Relaxed surfaces of GeNi3Si5 (P-3m1)

Miller indices refer to the conventional cell with roughly a = 3.8 Å, c = 19.0 Å. A slab's termination, or an adsorbate's site, needn't be the most stable one. Unless it was free, the lattice is the bulk crystal's, which may come from another functional.

A (0001) slab with CO added as an adsorbate (CGe6Ni18OSi30), relaxed in RPBE with the first 42 atoms held:
56
Lattice="0 6.7481 0 -5.844 3.3741 0 0 0 31.6248" pbc="T T F"
Ge -1.948 1.125 5.833
Ge -3.896 4.499 5.833
Ge 0 4.499 5.833
Ni -3.896 2.249 6.778
Ni 0 2.249 6.778
Ni -1.948 5.623 6.778
Si 0 0 7.446
Si -1.948 3.374 7.446
Si -3.896 6.748 7.446
Si -3.896 2.249 9.063
Si 0 2.249 9.063
Si -1.948 5.623 9.063
Ni 0 0 9.853
Ni -1.948 3.374 9.853
Ni -3.896 6.748 9.853
Si -1.948 1.125 10.623
Si -3.896 4.499 10.623
Si 0 4.499 10.623
Si 0 0 12.214
Si -1.948 3.374 12.214
Si -3.896 6.748 12.214
Ni -1.948 1.125 12.99
Ni -3.896 4.499 12.99
Ni 0 4.499 12.99
Si -3.896 2.249 13.768
Si 0 2.249 13.768
Si -1.948 5.623 13.768
Si -1.948 1.125 15.357
Si -3.896 4.499 15.357
Si 0 4.499 15.357
Ni -3.896 2.249 16.134
Ni 0 2.249 16.134
Ni -1.948 5.623 16.134
Si 0 0 16.911
Si -1.948 3.374 16.911
Si -3.896 6.748 16.911
Si -3.896 2.249 18.501
Si 0 2.249 18.501
Si -1.948 5.623 18.501
Ni 0 0 19.272
Ni -1.948 3.374 19.272
Ni -3.896 6.748 19.272
Si -1.948 1.125 20.082
Si -3.896 4.499 20.082
Si 0 4.499 20.082
Si 0 0 21.689
Si -1.948 3.374 21.689
Si -3.896 6.748 21.689
Ni -1.948 1.124 22.357
Ni -3.896 4.498 22.356
Ni 0 4.498 22.357
Ge -3.896 2.25 23.347
Ge 0 2.248 23.346
Ge -1.948 5.623 23.347
C -5.785 6.063 27.7
O -0.014 3.771 28.053

A (0001) slab with CO added as an adsorbate (CGe6Ni18OSi30), relaxed in RPBE with the first 42 atoms held:
56
Lattice="0 6.7481 0 -5.844 3.3741 0 0 0 31.6248" pbc="T T F"
Ge -1.948 1.125 5.833
Ge -3.896 4.499 5.833
Ge 0 4.499 5.833
Ni -3.896 2.249 6.778
Ni 0 2.249 6.778
Ni -1.948 5.623 6.778
Si 0 0 7.446
Si -1.948 3.374 7.446
Si -3.896 6.748 7.446
Si -3.896 2.249 9.063
Si 0 2.249 9.063
Si -1.948 5.623 9.063
Ni 0 0 9.853
Ni -1.948 3.374 9.853
Ni -3.896 6.748 9.853
Si -1.948 1.125 10.623
Si -3.896 4.499 10.623
Si 0 4.499 10.623
Si 0 0 12.214
Si -1.948 3.374 12.214
Si -3.896 6.748 12.214
Ni -1.948 1.125 12.99
Ni -3.896 4.499 12.99
Ni 0 4.499 12.99
Si -3.896 2.249 13.768
Si 0 2.249 13.768
Si -1.948 5.623 13.768
Si -1.948 1.125 15.357
Si -3.896 4.499 15.357
Si 0 4.499 15.357
Ni -3.896 2.249 16.134
Ni 0 2.249 16.134
Ni -1.948 5.623 16.134
Si 0 0 16.911
Si -1.948 3.374 16.911
Si -3.896 6.748 16.911
Si -3.896 2.249 18.501
Si 0 2.249 18.501
Si -1.948 5.623 18.501
Ni 0 0 19.272
Ni -1.948 3.374 19.272
Ni -3.896 6.748 19.272
Si -3.896 4.499 20.026
Si 0 4.499 20.026
Si -1.948 1.124 20.203
Si -0.036 0.02 21.676
Si -1.947 3.33 21.676
Si -3.858 6.769 21.676
Ni -3.895 4.498 22.273
Ni -5.843 7.872 22.273
Ni -1.947 7.871 22.636
Ge -4.077 2.353 23.401
Ge -1.947 5.411 23.402
Ge -5.661 5.728 23.401
C -1.947 7.871 24.465
O -1.947 7.871 25.634
